Relaxed structures: Bi3Cu on amorphous ZrO2

The learned potential PET-MAD made the oxide and the electrode by melting and quenching. DFT then relaxed the atoms toward forces of 0.1 eV/Å.

A periodic stack of oxide and electrode (Bi31Cu10O84Zr42), relaxed in r2SCAN:
167
Lattice="10.5 0 0 0 10.5 0 0 0 27.6354" pbc="T T T"
Zr 1.09 6.407 0.198
Zr 9.392 9.803 0.491
O 8.058 8.097 0.611
Zr 10.025 2.822 0.742
Zr 6.762 1.506 0.893
O 0.474 4.679 1.009
O 0.228 8.195 1.048
O 0.232 0.847 1.106
O 3.514 0.954 1.097
O 5.26 3.197 1.095
O 5.062 8.608 1.126
O 7.993 3.274 1.293
O 7.702 10.321 1.646
Zr 6.732 4.893 1.68
O 4.852 6.081 1.696
O 2.6 3.159 1.922
O 2.568 9.241 2.021
O 2.099 6.516 2.062
Zr 1.884 0.659 2.316
Zr 7.084 8.435 2.275
Zr 3.829 7.668 2.568
O 7.59 6.398 2.748
O 10.421 2.947 2.845
O 5.918 1.375 2.872
Zr 0.759 8.06 3.047
Zr 4.37 2.885 3.131
Zr 1.329 4.538 3.064
O 8.86 8.535 3.363
O 5.96 4.269 3.507
O 0.004 6.164 3.463
O 0.585 10.077 3.539
O 5.484 8.242 3.745
O 2.909 1.402 3.907
O 8.57 1.158 3.957
O 3.217 4.515 4.02
O 2.523 7.81 4.226
Zr 8.83 6.674 4.516
Zr 6.626 1.119 4.815
Zr 9.59 2.826 4.813
O 8.592 4.71 4.923
O 0.884 3.926 5
Zr 9.565 10.132 4.971
O 4.998 2.489 5.091
O 10.415 8.105 5.343
Zr 6.428 4.406 5.444
O 7.556 9.765 5.518
O 7.028 6.702 5.624
Zr 5.854 8.421 5.733
O 5.1 10.452 5.733
Zr 3.31 0.995 5.842
O 7.504 2.659 5.827
O 10.203 1.255 5.928
Zr 2.841 4.444 6.052
Zr 2.158 7.966 6.159
O 4.811 4.86 6.442
O 2.158 9.988 6.426
O 4.154 7.93 6.518
O 1.982 6.075 6.801
O 2.761 2.605 6.851
Bi 3.991 0.289 9.012
Bi 8.023 8.416 9.015
Bi 7.775 0.963 9.376
Bi 0.476 1.194 9.36
Bi 5.034 7.774 9.476
Bi 3.89 3.566 9.731
Bi 1.786 9.227 10.637
Cu 5.498 1.525 10.836
Cu 6.878 9.617 11.222
Cu 3.06 1.359 11.443
Bi 1.137 3.521 11.393
Cu 4.418 9.723 11.482
Bi 8.306 4.155 11.952
Cu 0.754 0.769 12.145
Bi 8.62 7.549 12.085
Bi 5.244 3.952 12.362
Bi 8.567 0.95 12.484
Bi 5.411 7.417 12.601
Bi 5.234 0.902 13.457
Cu 7.16 9.282 13.678
Bi 2.132 2.241 14.098
Bi 1.512 9.537 14.427
Cu 9.362 8.702 14.513
Bi 2.986 5.487 14.778
Bi 7.643 4.835 14.924
Bi 0.076 6.438 15.342
Bi 9.569 2.415 15.582
Cu 7.169 7.623 15.55
Bi 4.469 8.646 15.58
Bi 7.913 10.166 16.324
Bi 5.633 2.719 16.462
Cu 0.045 9.19 16.588
Cu 5.229 6.4 16.89
Bi 2.316 0.069 17.517
Bi 3.282 4.449 17.582
Bi 7.459 7.016 18.216
Bi 0.26 3.018 18.272
Bi 0.288 6.928 18.3
Bi 7.637 3.929 18.423
Bi 3.446 7.656 18.469
Bi 10.13 10.271 18.936
O 6.704 3.783 20.486
O 4.759 5.852 20.863
O 5.501 0.737 21.067
O 8.511 5.821 21.125
O 3.507 2.666 21.253
Zr 6.641 6.807 21.349
O 1.941 5.257 21.401
O 1.16 7.694 21.377
O 7.096 8.716 21.404
O 8.203 1.768 21.526
Zr 5.042 3.927 21.649
Zr 10.498 6.02 21.579
O 10.358 3.859 21.737
O 1.558 1.121 21.925
Zr 8.296 3.668 21.943
Zr 3.214 6.952 21.877
O 3.048 9.3 21.894
Zr 0.908 9.696 21.884
Zr 7.122 0.168 22.052
Zr 3.801 0.655 22.087
Zr 1.838 3.344 22.328
O 9.405 9.811 22.298
O 6.6 5.109 22.748
O 5.127 7.486 22.69
O 3.628 4.591 23.074
O 5.761 2.809 23.352
O 10.181 6.249 23.469
O 5.422 10.431 23.534
O 3.215 1.542 23.894
O 2.797 7.031 23.853
O 0.858 9.256 23.945
O 8.648 3.597 23.975
O 7.793 0.636 24.171
O 1.375 3.788 24.327
Zr 9.271 9.708 24.293
O 7.616 8.379 24.418
Zr 5.541 8.466 24.356
Zr 6.257 4.517 24.699
Zr 2.982 5.096 24.94
O 10.274 0.987 24.965
Zr 5.167 1.576 25.008
Zr 9.919 5.139 25.125
O 7.871 5.691 25.153
O 4.922 6.044 25.213
Zr 2.078 8.322 25.294
O 3.884 9.257 25.273
Zr 1.731 1.335 25.434
Zr 8.6 2.121 25.404
O 4.322 3.538 25.566
O 1.358 6.269 25.734
O 6.701 2.773 25.851
O 3.638 1.312 26.345
O 9.36 9.046 26.269
O 9.648 3.546 26.437
Zr 7.922 7.36 26.362
O 5.927 8.059 26.359
O 1.802 10.074 26.469
O 9.701 6.341 26.793
O 1.505 2.558 27.007
O 5.775 0.487 27.061
O 3.156 5.107 27.198
O 2.965 7.784 27.219
Zr 4.779 6.622 27.333
O 8.614 1.243 27.361
O 6.669 5.772 27.491
Zr 3.89 9.915 27.45
Zr 3.42 3.018 27.62

A periodic stack of oxide and electrode (Bi31Cu10O84Zr42), relaxed in r2SCAN:
167
Lattice="10.5 0 0 0 10.5 0 0 0 27.8332" pbc="T T T"
O 3.109 8.753 0.034
Zr 6.992 5.559 0.142
Zr 7.203 1.03 0.434
Zr 2.099 3.113 0.398
O 5.91 9.759 0.368
O 3.072 1.271 0.601
Zr 9.461 3.382 0.657
O 0.668 4.728 0.977
O 3.009 6.504 1.314
O 0.403 2.162 1.467
O 0.243 7.326 1.456
Zr 9.188 8.877 1.459
O 8.726 5.205 1.635
O 7.846 2.81 1.683
Zr 2.137 8.515 1.829
O 3.443 3.462 1.922
O 5.967 5.117 1.939
O 5.84 1.258 2.054
O 0.51 9.763 2.101
O 8.544 0.259 2.282
O 3.547 9.883 2.519
Zr 3.93 1.46 2.572
Zr 3.949 5.351 2.707
O 8.149 7.872 2.747
Zr 0.134 5.76 2.858
Zr 0.024 0.968 3.129
Zr 7.492 4.419 3.175
O 2.003 1.553 3.58
O 1.864 5.045 3.694
O 4.777 6.915 3.73
O 2.41 7.899 3.709
Zr 7.19 0.954 3.822
O 6.115 9.648 3.78
O 6.351 3.001 3.965
O 9.059 2.014 4.117
O 9.409 4.698 4.073
Zr 4.277 8.952 4.308
O 10.449 7.101 4.432
O 4.358 1.08 4.587
O 4.215 4.395 4.61
Zr 7.335 8.165 4.565
O 7.194 5.918 4.72
O 8.36 9.913 4.861
O 0.43 0.111 5.073
Zr 2.328 1.019 5.482
Zr 2.167 4.295 5.611
Zr 1.633 7.497 5.627
Zr 5.16 6.036 5.694
O 2.927 9.518 5.697
O 0.814 2.722 5.81
Zr 5.354 2.789 5.793
O 5.593 8.031 5.804
O 7.102 1.651 5.867
Zr 9.236 5.812 5.859
Zr 9.236 2.309 6.157
O 3.176 6.236 6.182
O 0.733 5.586 6.325
O 8.518 7.719 6.279
O 3.295 2.65 6.372
Zr 9.652 9.583 6.397
O 8.781 4.109 6.782
O 5.739 4.455 6.767
O 0.685 8.487 7
O 9.407 0.75 7.4
Bi 5.471 1.466 8.898
Bi 9.315 6.637 9.504
Bi 1.484 4.102 9.668
Bi 6.53 7.841 10.047
Bi 8.408 3.815 10.141
Bi 5.295 4.368 10.05
Bi 3.618 10.192 10.532
Cu 3.475 2.429 10.607
Bi 7.486 0.271 10.83
Bi 0.919 1.291 10.951
Cu 0.197 5.473 11.724
Cu 8.2 6.255 12.045
Bi 10.136 8.287 12.135
Bi 2.026 3.652 12.782
Bi 5.508 6.908 12.872
Bi 5.319 3.499 13.021
Bi 5.267 0.238 13.074
Bi 8.963 3.744 13.212
Bi 2.267 7.095 13.284
Cu 9.958 6.339 14.036
Bi 1.924 10.194 14.099
Cu 7.511 5.714 14.485
Bi 7.419 8.543 14.791
Bi 8.933 0.81 14.991
Cu 10.333 8.78 15.103
Cu 7.344 3.329 15.452
Bi 1.21 2.98 15.805
Cu 9.468 4.617 16.004
Bi 1.33 6.138 16.23
Bi 4.841 5.336 16.268
Cu 9.065 7.014 16.251
Bi 4.869 2.172 16.63
Cu 7.35 5.274 16.928
Bi 5.365 9.051 17.13
Bi 1.968 9.381 17.086
Bi 8.951 2.368 17.714
Bi 9.183 9.354 17.687
Bi 2.103 1.719 18.302
Bi 9.098 6.005 18.687
Bi 5.885 6.497 18.841
Bi 6.293 0.958 18.869
O 8.12 8.745 20.818
O 4.609 9.382 20.755
O 0.805 5.075 21.042
O 1.518 8.128 21.305
O 5.72 2.514 21.427
O 3.445 4.562 21.483
O 8.571 3.321 21.587
Zr 9.911 8.474 21.632
Zr 6.389 9.151 21.71
Zr 2.309 6.133 21.809
Zr 3.133 9.383 22.063
O 9.968 10.388 22.105
O 9.234 6.492 22.229
Zr 9.886 4.565 22.271
O 2.925 1.057 22.411
Zr 4.068 2.935 22.351
O 3.753 7.415 22.624
O 7.142 0.185 22.814
Zr 7.032 3.044 22.846
O 6.606 7.579 22.969
O 4.818 9.56 23.372
O 5.531 4.343 23.463
O 1.593 6.054 23.699
O 9.626 8.477 23.771
O 1.739 9.564 23.806
Zr 9.056 0.08 23.857
O 0.272 3.685 23.951
O 8.304 4.584 23.982
O 5.334 2.078 24.063
Zr 8.315 6.684 24.095
O 2.957 3.143 24.223
Zr 1.977 1.018 24.255
Zr 4.935 7.501 24.314
O 8.025 1.947 24.356
Zr 5.934 0.267 24.649
O 10.493 1.168 24.799
Zr 1.068 7.872 24.968
Zr 1.776 4.513 25.143
O 7.655 9.768 25.236
O 4.242 5.729 25.339
O 9.976 6.367 25.28
Zr 9.309 3.135 25.387
Zr 4.916 3.721 25.419
O 6.844 6.986 25.429
O 3.062 7.904 25.387
O 3.319 0.637 25.609
O 5.219 9.095 25.811
O 0.661 3.319 26.548
O 5.804 1.247 26.641
O 1.693 6.023 26.571
O 3.254 3.807 26.749
O 0.352 8.285 26.74
O 6.258 4.18 26.772
O 8.906 4.723 26.947
Zr 6.972 8.601 26.862
O 8.657 2.096 27.11
Zr 3.563 6.855 27.106
Zr 4.169 10.429 27.307
Zr 10.271 6.359 27.371
O 5.56 6.944 27.674
O 8.367 9.89 27.747
O 8.346 7.277 27.807

A periodic stack of oxide and electrode (Bi31Cu10O84Zr42), relaxed in r2SCAN:
167
Lattice="10.5 0 0 0 10.5 0 0 0 27.756" pbc="T T T"
O 2.819 2.309 0.089
O 5.517 5.503 0.214
Zr 7.499 9.635 0.174
Zr 7.468 2.328 0.327
O 9.316 3.429 0.293
Zr 3.87 4.206 0.267
O 1.553 8.313 0.474
O 5.36 2.587 0.573
O 0.726 0.901 0.852
O 9.518 9.02 0.855
O 2.679 5.683 0.975
O 8.542 0.777 1.094
O 7.834 6.13 1.208
O 6.015 0.295 1.306
O 3.172 10.457 1.279
O 0.045 5.997 1.619
O 1.094 3.459 1.702
Zr 5.861 6.914 1.659
O 4.465 8.323 1.885
O 7.171 8.524 2.075
Zr 2.36 1.772 2.205
O 7.452 3.212 2.201
Zr 2.33 8.797 2.274
O 3.75 3.688 2.361
Zr 9.527 3.959 2.362
Zr 9.916 0.177 2.497
Zr 9.074 7.337 2.458
Zr 5.658 2.604 3.042
Zr 2.113 4.989 2.971
O 0.138 8.632 3.139
Zr 5.345 9.884 3.122
O 1.517 0.126 3.15
O 4.152 1.158 3.224
O 9.914 2.143 3.276
O 2.312 7.015 3.304
O 8.656 5.439 3.434
O 5.789 6.306 3.504
O 6.562 0.972 3.864
O 0.367 4.529 4.06
O 3.555 9.209 4.117
O 2.151 2.455 4.224
O 8.97 10.287 4.219
O 8.645 7.566 4.564
O 5.574 3.512 4.776
O 2.948 5.148 4.862
O 6.215 9.117 4.891
Zr 2.524 0.31 5.092
Zr 6.295 7.084 5.223
Zr 0.292 2.674 5.291
Zr 9.41 5.662 5.285
Zr 2.697 7.276 5.279
Zr 10.207 8.959 5.398
Zr 7.502 0.092 5.564
O 0.541 0.697 5.658
O 0.473 6.9 5.715
O 9.091 3.706 5.908
O 1.795 9.019 5.942
Zr 3.49 3.419 5.97
O 4.519 7.144 6.054
O 3.713 1.395 6.176
O 7.416 5.69 6.182
Zr 6.771 3.637 6.446
O 7.202 1.726 6.616
O 1.6 3.4 6.641
O 8.747 9.403 6.636
O 4.964 3.899 7.249
Bi 2.643 0.927 9.169
Bi 0.247 2.896 9.206
Bi 1.262 5.813 9.601
Bi 7.394 3.786 9.711
Bi 0.63 9.059 9.822
Bi 4.399 3.468 10.418
Bi 3.849 6.548 11.142
Cu 0.716 1.195 11.248
Bi 8.533 9.659 11.325
Bi 7.482 6.449 11.35
Cu 0.58 3.763 11.739
Bi 8.711 2.311 11.931
Bi 2.73 9.963 11.871
Bi 10.455 6.334 12.246
Bi 4.843 2.056 13.12
Bi 1.747 2.268 13.619
Bi 4.575 5.383 13.873
Bi 6.165 8.729 13.914
Cu 7.191 6.112 14.042
Bi 9.034 10.05 14.406
Bi 7.156 3.388 14.73
Bi 2.151 7.747 14.848
Bi 9.726 5.535 15.457
Cu 8.076 7.8 15.693
Bi 3.62 10.386 15.744
Cu 1.238 1.511 16.181
Cu 10.399 8.428 16.163
Cu 6.472 5.597 16.338
Cu 3.851 6.186 16.313
Cu 5.731 7.952 16.453
Bi 3.073 3.551 16.675
Bi 9.279 2.635 17.123
Cu 3.506 8.26 17.575
Bi 5.974 2.965 17.668
Bi 8.607 9.78 17.823
Bi 1.511 6.356 17.911
Bi 8.529 6.612 18.141
Bi 1.369 9.825 18.083
Bi 5.452 10.1 18.192
Bi 5.312 6.385 18.611
Bi 1.287 2.474 18.78
O 1.672 6.47 20.697
O 4.822 1.329 21.126
O 6.999 3.736 21.171
O 4.029 4.52 21.157
O 2.59 9.759 21.165
O 10.051 8.502 21.379
O 6.664 9.531 21.471
Zr 4.614 9.889 21.481
Zr 3.303 6.237 21.828
O 0.788 1.635 21.9
Zr 5.155 3.104 21.866
O 9.817 4.81 21.946
Zr 0.862 10.1 21.939
Zr 0.33 6.661 22.139
O 4.644 7.718 22.09
O 7.2 6.639 22.311
Zr 8.167 8.704 22.331
Zr 7.858 4.723 22.543
Zr 0.387 3.253 22.905
O 1.615 4.997 23.077
O 1.863 7.605 23.121
O 9.209 10.307 23.239
O 4.236 10.369 23.5
O 4.065 2.682 23.641
O 6.257 4.044 23.595
O 9.43 7.256 23.591
O 4.102 5.722 23.747
O 9.15 2.869 23.821
Zr 5.73 6.923 23.835
O 1.56 10.178 23.795
O 6.75 1.232 24.132
O 7.116 8.712 24.21
Zr 2.832 1.134 24.472
O 1.594 2.8 24.565
Zr 8.719 1.007 24.749
Zr 2.675 4.708 24.87
O 4.522 8.212 24.885
Zr 2.416 8.389 24.908
Zr 5.674 10.005 24.982
Zr 5.75 2.849 25.104
O 7.249 6.158 25.063
Zr 8.884 7.731 25.452
O 4.517 1.227 25.723
O 2.423 6.533 25.809
O 0.493 8.175 25.9
O 4.235 4.009 25.993
O 10.365 1.322 26.14
O 8.967 9.718 26.105
O 2.399 10.196 26.129
O 7.129 3.645 26.432
O 7.201 0.943 26.55
O 9.554 6.126 26.629
O 1.488 4.428 26.709
O 5.464 9.582 26.927
Zr 7.548 5.591 27.045
O 7.411 7.769 27.026
Zr 0.363 9.892 27.102
Zr 0.671 2.712 27.427
Zr 1.004 6.432 27.491
Zr 4.45 0.671 27.751

A periodic stack of oxide and electrode (Bi31Cu10O84Zr42), relaxed in r2SCAN:
167
Lattice="10.5 0 0 0 10.5 0 0 0 27.6639" pbc="T T T"
O 6.594 4.192 0.036
Zr 7.809 9.043 0.021
Zr 4.161 9.885 0.024
O 8.643 0.402 0.132
Zr 8.224 5.651 0.141
O 9.168 3.477 0.174
Zr 7.333 2.182 0.279
Zr 4.742 6.231 0.409
O 2.74 6.466 0.597
O 0.465 1.697 0.944
O 8.874 7.625 1.101
O 1.126 4.169 1.227
O 4.529 8.243 1.207
O 0.521 9.47 1.309
O 3.19 0.379 1.425
O 5.797 1.783 1.664
O 4.031 4.563 1.667
O 6.771 9.453 1.881
O 6.16 6.414 2.04
O 0.791 6.936 1.967
O 8.598 4.995 2.086
O 8.211 2.135 2.211
Zr 9.872 3.315 2.188
Zr 1.491 0.587 2.43
Zr 2.156 5.448 2.361
Zr 4.524 2.856 2.785
Zr 5.548 8.121 2.965
Zr 10.077 8.266 2.967
Zr 7.211 0.587 3.148
O 9.02 10.048 3.314
O 2.758 2.05 3.445
O 0.18 1.913 3.542
Zr 7.335 5.492 3.558
O 3.609 7.37 3.623
O 0.383 4.522 3.652
O 5.801 4.108 3.842
O 1.065 9.718 3.949
O 8.601 7.133 4.011
O 3.037 4.546 4.204
O 5.57 1.56 4.289
O 6.368 9.478 4.395
O 6.083 6.814 4.709
O 0.649 7.233 4.662
Zr 1.421 3.104 4.827
O 8.095 1.446 4.962
O 8.264 4.383 4.982
Zr 2.465 8.227 5.038
Zr 9.878 0.484 5.081
Zr 4.42 5.634 5.293
Zr 9.994 5.677 5.426
Zr 6.583 2.934 5.579
O 3.541 9.798 5.642
Zr 7.743 8.104 5.899
O 0.759 1.621 6.014
O 9.225 9.391 6.037
Zr 5.385 10.429 5.99
O 0.77 4.441 6.241
O 3.213 6.859 6.249
O 5.405 4.389 6.413
O 8.767 6.611 6.7
O 5.936 1.613 6.886
O 6.339 9.001 6.973
Bi 0.548 3.026 8.779
Bi 8.266 4.374 8.977
Bi 4.772 9.317 10.066
Bi 7.816 10.291 10.786
Bi 2.265 4.808 10.91
Bi 8.77 7.032 10.924
Bi 1.632 7.974 10.89
Bi 0.507 0.724 11.052
Bi 3.582 1.674 11.098
Bi 5.572 6.01 11.088
Bi 6.669 2.805 11.223
Bi 9.817 3.854 11.707
Cu 3.976 8.382 12.343
Cu 6.501 8.371 12.289
Cu 5.317 0.024 12.602
Cu 7.732 6.337 13.308
Cu 5.234 6.644 13.752
Bi 3.241 1.011 14.332
Bi 2.599 7.537 14.365
Bi 3.365 4.342 14.463
Bi 10.308 0.716 14.582
Bi 6.988 1.013 14.605
Bi 10.086 7.95 14.625
Cu 4.579 9.249 14.688
Bi 6.781 4.253 14.789
Bi 10.178 4.602 14.985
Bi 7.013 8.205 15.117
Cu 1.435 2.681 15.605
Cu 4.618 7.212 16.186
Cu 1.957 4.844 16.897
Cu 4.614 4.843 16.987
Bi 3.541 9.695 17.375
Bi 0.418 10.467 17.531
Bi 6.282 0.778 17.592
Bi 10.425 6.709 17.56
Bi 3.328 2.688 17.781
Bi 10.48 3.13 17.935
Bi 7.054 3.786 17.857
Bi 6.66 6.878 18.041
Bi 3.198 6.696 18.384
Bi 8.321 9.494 18.727
O 7.918 2.452 21.03
O 1.063 3.213 21.042
O 0.985 10.206 20.979
O 6.005 7.579 21.084
O 8.314 5.865 21.158
O 6.205 0.047 21.378
O 3.497 1.48 21.37
O 0.783 6.807 21.385
Zr 8.07 0.52 21.604
O 5.472 4.5 21.63
O 3.466 8.39 21.622
Zr 1.356 1.456 21.946
Zr 7.526 4.146 21.871
Zr 0.847 4.946 22.04
Zr 4.596 6.618 22.045
Zr 1.431 8.629 22.01
Zr 7.721 7.44 22.088
O 8.864 9.151 22.325
Zr 4.436 10.276 22.252
Zr 4.083 3.177 22.398
O 2.99 5.058 22.351
O 9.927 1.378 22.667
O 9.443 4.316 22.998
O 2.547 10.167 23.284
O 6.254 6.553 23.392
O 2.264 2.586 23.481
O 4.814 1.478 23.613
O 7.676 0.574 23.711
O 7.133 3.423 23.735
O 1.028 5.463 24.005
O 3.788 7.171 23.962
O 8.77 7.199 24.002
O 0.717 8.669 23.971
O 5.278 9.34 23.96
Zr 8.957 2.273 24.26
O 4.356 3.956 24.311
Zr 9.264 9.304 24.417
Zr 2.889 5.49 24.803
Zr 9.62 5.559 24.811
Zr 2.758 8.864 24.99
Zr 6.047 0.516 25.126
Zr 5.882 7.571 25.192
O 9.835 0.579 25.279
Zr 3.229 2.148 25.269
O 10.102 3.502 25.374
Zr 6.136 3.965 25.522
O 7.362 9.113 25.498
O 3.806 0.168 25.735
O 7.83 5.214 25.72
O 1.976 7.031 25.849
O 7.493 2.116 25.86
O 4.904 5.693 26.047
O 5.066 2.339 26.212
O 2.446 3.982 26.162
O 1.538 1.58 26.328
O 4.368 8.246 26.318
O 9.806 8.764 26.538
O 10.139 5.93 26.858
O 1.923 9.342 26.866
Zr 0.724 3.316 27.05
Zr 0.167 0.141 27.141
O 6.05 0 27.186
O 6.744 7.173 27.181
Zr 0.912 7.536 27.593

A periodic stack of oxide and electrode (Bi31Cu10O84Zr42), relaxed in r2SCAN:
167
Lattice="10.5 0 0 0 10.5 0 0 0 27.2269" pbc="T T T"
Zr 2.443 3.005 0.147
Zr 2.409 8.649 0.108
Zr 10.117 0.807 0.293
O 0.825 9.741 0.374
Zr 7.899 3.424 0.623
O 3.748 4.548 0.659
Zr 10.237 6.071 0.663
O 1.442 7.047 1.008
O 4.119 7.049 1.029
O 6.219 10.15 1.144
O 3.721 1.709 1.164
O 1.229 4.448 1.293
O 6.738 7.595 1.397
O 1.121 1.861 1.526
O 3.489 9.604 1.498
O 6.385 4.86 1.637
O 6.434 2.234 1.685
O 8.914 9.821 1.744
O 9.098 4.725 1.809
O 8.996 1.97 1.86
Zr 2.78 5.771 2.031
O 9.562 7.173 2.31
Zr 5.039 8.479 2.337
Zr 7.482 0.527 2.608
Zr 2.687 0.81 2.648
Zr 7.723 6.339 2.783
Zr 0.082 3.155 2.898
Zr 5.766 3.581 3.257
O 3.915 4.748 3.421
Zr 9.841 8.861 3.44
O 1.187 9.777 3.377
O 3.281 7.356 3.471
O 4.263 2.18 3.68
O 5.885 7.061 3.674
O 6.139 9.684 3.699
O 0.864 4.833 3.835
O 1.754 2.2 3.988
O 7.43 4.674 4.04
O 3.677 10.214 4.036
O 6.722 1.824 4.235
O 8.693 10.337 4.283
O 8.254 7.688 4.373
O 9.744 2.326 4.601
Zr 2.368 8.846 4.943
Zr 4.492 6.301 5.041
O 0.688 7.598 4.986
Zr 5.026 0.806 5.102
Zr 3.197 3.483 5.181
O 5.245 4.265 5.356
Zr 6.659 8.458 5.365
Zr 0.673 5.624 5.628
O 4.377 8.306 5.683
Zr 8.195 1.324 5.827
O 2.799 5.566 5.842
Zr 0.811 1.581 5.885
Zr 7.385 4.797 6.106
O 1.78 10.32 6.083
O 3.847 1.917 6.23
O 9.308 5.322 6.199
O 6.298 6.591 6.205
O 6.593 10.417 6.194
O 1.422 3.452 6.304
O 7.47 2.935 6.688
O 9.767 0.992 6.946
Bi 7.842 8.338 8.765
Bi 1.491 5.976 9.228
Bi 5.549 4.437 9.285
Bi 4.495 7.404 9.299
Bi 8.776 5.367 9.598
Bi 0.132 9.441 9.582
Bi 2.378 3.07 9.885
Bi 5.879 1.323 9.994
Bi 9.629 2.132 10.02
Cu 8.228 10.384 10.476
Cu 6.028 9.236 10.663
Cu 6.889 6.92 10.993
Cu 6.943 4.359 11.629
Cu 4.808 5.623 11.614
Bi 0.961 7.516 11.895
Bi 4.219 8.129 12.375
Bi 7.699 1.852 12.524
Bi 2.616 3.901 12.757
Bi 8.635 6.017 12.864
Bi 7.763 9.007 12.888
Bi 3.787 1.2 13.65
Bi 0.649 10.258 13.917
Bi 5.521 4.001 14.049
Bi 10.461 2.746 14.354
Bi 1.761 6.377 15.514
Bi 4.793 7.508 15.576
Cu 2.041 1.244 15.84
Bi 7.224 0.003 15.973
Cu 4.224 2.28 16.112
Cu 4.233 4.985 16.371
Bi 8.175 6.376 16.535
Bi 7.548 2.989 16.712
Cu 2.235 3.652 16.718
Bi 1.146 9.344 16.907
Bi 0.11 2.3 17.539
Bi 4.585 10 17.503
Bi 0.449 5.457 17.972
Bi 8.724 9.078 18.003
Cu 2.748 1.574 18.224
Bi 5.601 6.477 18.289
Bi 4.962 3.326 18.376
O 2.624 1.211 20.266
O 0.175 7.245 20.803
O 3.344 8.123 20.827
O 2.147 4.882 20.988
O 7.275 7.534 21.078
O 5.326 0.009 21.201
O 7.668 1.664 21.226
O 0.143 3.131 21.232
O 5.152 5.585 21.246
O 8.742 4.861 21.31
Zr 3.291 9.992 21.343
Zr 2.121 2.768 21.405
Zr 0.141 5.467 21.692
Zr 3.405 6.302 21.729
Zr 6.991 5.78 21.925
Zr 6.717 9.181 21.99
O 4.031 2.775 22.175
Zr 8.843 2.873 22.153
O 1.391 10.087 22.17
Zr 5.889 1.77 22.267
Zr 0.102 8.492 22.333
O 8.807 9.421 22.367
O 6.847 3.646 22.576
O 1.785 7.146 22.958
O 5.391 8.174 23.112
O 9.697 6.788 23.273
O 6.889 0.282 23.402
O 0.725 4.586 23.448
O 3.617 10.175 23.388
O 1.936 2.194 23.516
O 3.41 5.245 23.56
O 9.703 1.603 23.681
O 7.03 5.896 23.93
O 5.496 2.373 24.19
O 8.816 3.897 24.232
Zr 1.771 0.216 24.284
Zr 3.692 3.313 24.261
Zr 8.72 10.335 24.268
O 0.165 9.465 24.371
Zr 1.809 6.02 24.638
Zr 6.804 3.895 24.733
Zr 0.108 3.144 24.894
O 7.955 8.492 24.894
Zr 4.575 8.783 24.858
Zr 8.653 6.562 25.006
O 5.027 4.645 25.512
O 2.028 4.028 25.597
O 3.033 7.354 25.639
O 0.042 5.814 25.831
O 2.935 9.859 25.767
O 0.962 1.442 25.933
O 5.695 10.126 25.897
O 3.764 2.14 25.997
O 5.814 7.563 26.159
O 8.582 0.079 26.366
O 6.793 2.484 26.388
O 7.514 5.065 26.449
O 9.608 2.949 26.753
Zr 5.327 1.25 27.05
O 8.844 7.354 26.977
Zr 7.368 8.845 26.966
Zr 5.429 5.783 27.12
